Relaxed structures from a DFT study of SiHF3 adsorbed on Rh(111)

They can include metastable forms and reference structures, such as a clean host or a free molecule. Learned potentials proposed many of the starting structures, and made any amorphous part.

A slab (F3HRh64Si), relaxed in rev-vdW-DF2 with the first 32 atoms held:
69
Lattice="10.7803 0 0 -5.3901 9.336 0 0 0 25" pbc="T T F"
Rh 0 1.556 6
Rh 2.695 1.556 6
Rh 5.39 1.556 6
Rh 8.085 1.556 6
Rh -1.347 3.89 6
Rh 1.347 3.89 6
Rh 4.043 3.89 6
Rh 6.738 3.89 6
Rh -2.695 6.224 6
Rh 0 6.224 6
Rh 2.695 6.224 6
Rh 5.39 6.224 6
Rh -4.043 8.558 6
Rh -1.348 8.558 6
Rh 1.348 8.558 6
Rh 4.043 8.558 6
Rh 1.347 0.778 8.2
Rh 4.043 0.778 8.2
Rh 6.738 0.778 8.2
Rh 9.433 0.778 8.2
Rh 0 3.112 8.2
Rh 2.695 3.112 8.2
Rh 5.39 3.112 8.2
Rh 8.085 3.112 8.2
Rh -1.347 5.446 8.2
Rh 1.347 5.446 8.2
Rh 4.043 5.446 8.2
Rh 6.738 5.446 8.2
Rh -2.695 7.78 8.2
Rh 0 7.78 8.2
Rh 2.695 7.78 8.2
Rh 5.39 7.78 8.2
Rh 2.689 0.003 10.366
Rh 5.384 0.003 10.366
Rh 8.079 0.003 10.367
Rh 10.774 0.003 10.367
Rh 1.342 2.337 10.366
Rh 4.037 2.337 10.369
Rh 6.732 2.337 10.366
Rh 9.427 2.337 10.366
Rh -0.006 4.671 10.366
Rh 2.689 4.671 10.366
Rh 5.384 4.671 10.366
Rh 8.08 4.671 10.366
Rh -1.353 7.005 10.366
Rh 1.342 7.005 10.366
Rh 4.037 7.005 10.367
Rh 6.732 7.005 10.366
Rh -0.008 1.56 12.532
Rh 2.685 1.56 12.534
Rh 5.384 1.559 12.534
Rh 8.078 1.561 12.532
Rh -1.356 3.895 12.533
Rh 1.339 3.895 12.531
Rh 4.035 3.897 12.534
Rh 6.731 3.895 12.532
Rh -2.703 6.229 12.533
Rh -0.008 6.229 12.533
Rh 2.687 6.229 12.532
Rh 5.382 6.229 12.532
Rh -4.051 8.562 12.532
Rh -1.355 8.561 12.532
Rh 1.34 8.562 12.532
Rh 4.035 8.563 12.533
F 2.742 1.6 15.779
F 5.32 1.603 15.783
F 4.029 3.835 15.78
Si 4.03 2.346 16.331
H 4.027 2.347 17.797

A slab (F3HRh64Si), relaxed in rev-vdW-DF2 with the first 32 atoms held:
69
Lattice="10.7803 0 0 -5.3901 9.336 0 0 0 25" pbc="T T F"
Rh 0 1.556 6
Rh 2.695 1.556 6
Rh 5.39 1.556 6
Rh 8.085 1.556 6
Rh -1.347 3.89 6
Rh 1.347 3.89 6
Rh 4.043 3.89 6
Rh 6.738 3.89 6
Rh -2.695 6.224 6
Rh 0 6.224 6
Rh 2.695 6.224 6
Rh 5.39 6.224 6
Rh -4.043 8.558 6
Rh -1.348 8.558 6
Rh 1.348 8.558 6
Rh 4.043 8.558 6
Rh 1.347 0.778 8.2
Rh 4.043 0.778 8.2
Rh 6.738 0.778 8.2
Rh 9.433 0.778 8.2
Rh 0 3.112 8.2
Rh 2.695 3.112 8.2
Rh 5.39 3.112 8.2
Rh 8.085 3.112 8.2
Rh -1.347 5.446 8.2
Rh 1.347 5.446 8.2
Rh 4.043 5.446 8.2
Rh 6.738 5.446 8.2
Rh -2.695 7.78 8.2
Rh 0 7.78 8.2
Rh 2.695 7.78 8.2
Rh 5.39 7.78 8.2
Rh -0.006 0.012 10.38
Rh 2.683 0.005 10.368
Rh 5.385 0.003 10.361
Rh 8.085 0.005 10.362
Rh -1.346 2.336 10.377
Rh 1.336 2.336 10.374
Rh 4.03 2.335 10.365
Rh 6.742 2.333 10.367
Rh -0.004 4.664 10.372
Rh 2.686 4.666 10.364
Rh 5.385 4.669 10.362
Rh 8.085 4.666 10.361
Rh -1.352 7.003 10.363
Rh 1.341 7.003 10.364
Rh 4.04 7.01 10.368
Rh 6.73 7.011 10.371
Rh 2.712 1.557 12.531
Rh 5.383 1.559 12.527
Rh 8.056 1.553 12.533
Rh 1.364 3.912 12.549
Rh 4.036 3.892 12.527
Rh 6.725 3.891 12.528
Rh -2.697 6.223 12.525
Rh -0.008 6.243 12.532
Rh 2.687 6.225 12.528
Rh 5.381 6.215 12.526
Rh -4.034 8.535 12.546
Rh 4.016 8.543 12.533
Rh -1.347 8.56 12.526
Rh 1.337 8.561 12.525
Rh -1.386 3.915 12.555
Rh 0.001 1.519 12.678
H -0.044 3.094 13.529
Si 0.121 0.781 14.854
F -4.307 8.837 15.151
F 9.496 0.353 15.507
F 0.703 1.905 15.837

A slab (F3HRh64Si), relaxed in rev-vdW-DF2 with the first 32 atoms held:
69
Lattice="10.7803 0 0 -5.3901 9.336 0 0 0 25" pbc="T T F"
Rh 0 1.556 6
Rh 2.695 1.556 6
Rh 5.39 1.556 6
Rh 8.085 1.556 6
Rh -1.347 3.89 6
Rh 1.347 3.89 6
Rh 4.043 3.89 6
Rh 6.738 3.89 6
Rh -2.695 6.224 6
Rh 0 6.224 6
Rh 2.695 6.224 6
Rh 5.39 6.224 6
Rh -4.043 8.558 6
Rh -1.348 8.558 6
Rh 1.348 8.558 6
Rh 4.043 8.558 6
Rh 1.347 0.778 8.2
Rh 4.043 0.778 8.2
Rh 6.738 0.778 8.2
Rh 9.433 0.778 8.2
Rh 0 3.112 8.2
Rh 2.695 3.112 8.2
Rh 5.39 3.112 8.2
Rh 8.085 3.112 8.2
Rh -1.347 5.446 8.2
Rh 1.347 5.446 8.2
Rh 4.043 5.446 8.2
Rh 6.738 5.446 8.2
Rh -2.695 7.78 8.2
Rh 0 7.78 8.2
Rh 2.695 7.78 8.2
Rh 5.39 7.78 8.2
Rh 2.689 0.003 10.366
Rh 5.384 0.003 10.366
Rh 8.08 0.003 10.366
Rh 10.775 0.003 10.366
Rh 1.342 2.337 10.366
Rh 4.037 2.337 10.366
Rh 6.732 2.337 10.367
Rh 9.427 2.337 10.366
Rh -0.006 4.671 10.366
Rh 2.689 4.671 10.366
Rh 5.384 4.671 10.367
Rh 8.079 4.671 10.367
Rh -1.353 7.005 10.366
Rh 1.342 7.005 10.369
Rh 4.037 7.006 10.366
Rh 6.732 7.006 10.366
Rh -0.008 1.56 12.533
Rh 2.687 1.561 12.533
Rh 5.382 1.561 12.532
Rh 8.078 1.561 12.532
Rh -1.356 3.894 12.532
Rh 1.34 3.893 12.531
Rh 4.035 3.894 12.532
Rh 6.73 3.894 12.533
Rh -2.703 6.228 12.532
Rh -0.01 6.227 12.534
Rh 2.69 6.227 12.533
Rh 5.383 6.229 12.532
Rh -4.051 8.563 12.533
Rh -1.356 8.563 12.532
Rh 1.34 8.565 12.534
Rh 4.036 8.563 12.531
F 2.671 6.245 15.75
F 0.093 6.249 15.78
F 1.386 8.48 15.776
Si 1.39 6.989 16.319
H 1.408 6.981 17.785

A slab (F3HRh64Si), relaxed in rev-vdW-DF2 with the first 32 atoms held:
69
Lattice="10.7803 0 0 -5.3901 9.336 0 0 0 25" pbc="T T F"
Rh 0 1.556 6
Rh 2.695 1.556 6
Rh 5.39 1.556 6
Rh 8.085 1.556 6
Rh -1.347 3.89 6
Rh 1.347 3.89 6
Rh 4.043 3.89 6
Rh 6.738 3.89 6
Rh -2.695 6.224 6
Rh 0 6.224 6
Rh 2.695 6.224 6
Rh 5.39 6.224 6
Rh -4.043 8.558 6
Rh -1.348 8.558 6
Rh 1.348 8.558 6
Rh 4.043 8.558 6
Rh 1.347 0.778 8.2
Rh 4.043 0.778 8.2
Rh 6.738 0.778 8.2
Rh 9.433 0.778 8.2
Rh 0 3.112 8.2
Rh 2.695 3.112 8.2
Rh 5.39 3.112 8.2
Rh 8.085 3.112 8.2
Rh -1.347 5.446 8.2
Rh 1.347 5.446 8.2
Rh 4.043 5.446 8.2
Rh 6.738 5.446 8.2
Rh -2.695 7.78 8.2
Rh 0 7.78 8.2
Rh 2.695 7.78 8.2
Rh 5.39 7.78 8.2
Rh 8.081 0.001 10.363
Rh 1.343 2.336 10.363
Rh 4.036 2.335 10.364
Rh 6.735 2.341 10.367
Rh 9.426 2.342 10.37
Rh -2.7 4.68 10.379
Rh -0.013 4.673 10.369
Rh 2.689 4.671 10.361
Rh 5.39 4.673 10.363
Rh -4.041 7.004 10.377
Rh -1.358 7.004 10.374
Rh 1.335 7.003 10.365
Rh 4.047 7.001 10.367
Rh -2.699 9.332 10.372
Rh -0.009 9.334 10.364
Rh 5.39 9.334 10.361
Rh 8.076 1.548 12.526
Rh -0.002 1.555 12.525
Rh 2.687 1.575 12.532
Rh 5.383 1.558 12.528
Rh -1.339 3.868 12.546
Rh 1.348 3.892 12.526
Rh 4.033 3.893 12.525
Rh 6.712 3.876 12.531
Rh 0.018 6.225 12.532
Rh 2.688 6.228 12.527
Rh 5.362 6.22 12.534
Rh -1.331 8.582 12.549
Rh 1.341 8.561 12.527
Rh 4.031 8.559 12.528
Rh -4.082 8.584 12.555
Rh -2.692 6.188 12.676
H -2.745 7.761 13.529
Si -2.52 5.491 14.862
F -1.678 4.129 15.152
F 6.85 5.226 15.582
F -1.78 6.573 15.784

A slab (F3HRh64Si), relaxed in rev-vdW-DF2 with the first 32 atoms held:
69
Lattice="10.7803 0 0 -5.3901 9.336 0 0 0 25" pbc="T T F"
Rh 0 1.556 6
Rh 2.695 1.556 6
Rh 5.39 1.556 6
Rh 8.085 1.556 6
Rh -1.347 3.89 6
Rh 1.347 3.89 6
Rh 4.043 3.89 6
Rh 6.738 3.89 6
Rh -2.695 6.224 6
Rh 0 6.224 6
Rh 2.695 6.224 6
Rh 5.39 6.224 6
Rh -4.043 8.558 6
Rh -1.348 8.558 6
Rh 1.348 8.558 6
Rh 4.043 8.558 6
Rh 1.347 0.778 8.2
Rh 4.043 0.778 8.2
Rh 6.738 0.778 8.2
Rh 9.433 0.778 8.2
Rh 0 3.112 8.2
Rh 2.695 3.112 8.2
Rh 5.39 3.112 8.2
Rh 8.085 3.112 8.2
Rh -1.347 5.446 8.2
Rh 1.347 5.446 8.2
Rh 4.043 5.446 8.2
Rh 6.738 5.446 8.2
Rh -2.695 7.78 8.2
Rh 0 7.78 8.2
Rh 2.695 7.78 8.2
Rh 5.39 7.78 8.2
Rh 2.684 0.003 10.365
Rh 5.394 0 10.364
Rh 8.084 0.001 10.375
Rh 1.338 2.332 10.366
Rh 4.039 2.335 10.363
Rh 6.738 2.33 10.364
Rh 9.431 2.331 10.367
Rh -0.005 4.671 10.363
Rh 2.692 4.676 10.366
Rh 5.383 4.678 10.372
Rh 8.08 4.671 10.362
Rh -1.352 7.005 10.362
Rh 1.349 7.006 10.365
Rh 4.038 7.012 10.376
Rh 6.728 7.008 10.366
Rh 5.376 9.334 10.374
Rh 0.004 1.574 12.531
Rh 2.687 1.561 12.528
Rh 5.369 1.567 12.528
Rh -1.354 3.898 12.529
Rh 1.341 3.893 12.529
Rh 4.031 3.888 12.526
Rh 6.736 3.887 12.525
Rh -2.695 6.227 12.525
Rh -0.01 6.227 12.527
Rh 2.675 6.208 12.53
Rh 5.395 6.202 12.544
Rh -4.028 8.568 12.531
Rh -1.353 8.561 12.526
Rh 8.07 1.596 12.557
Rh 1.305 8.551 12.556
Rh 4.063 8.54 12.687
H 8.125 0.009 13.532
Si 4.614 8.06 14.868
F 5.295 6.609 15.154
F -5.146 9.099 15.548
F 3.333 8.052 15.829
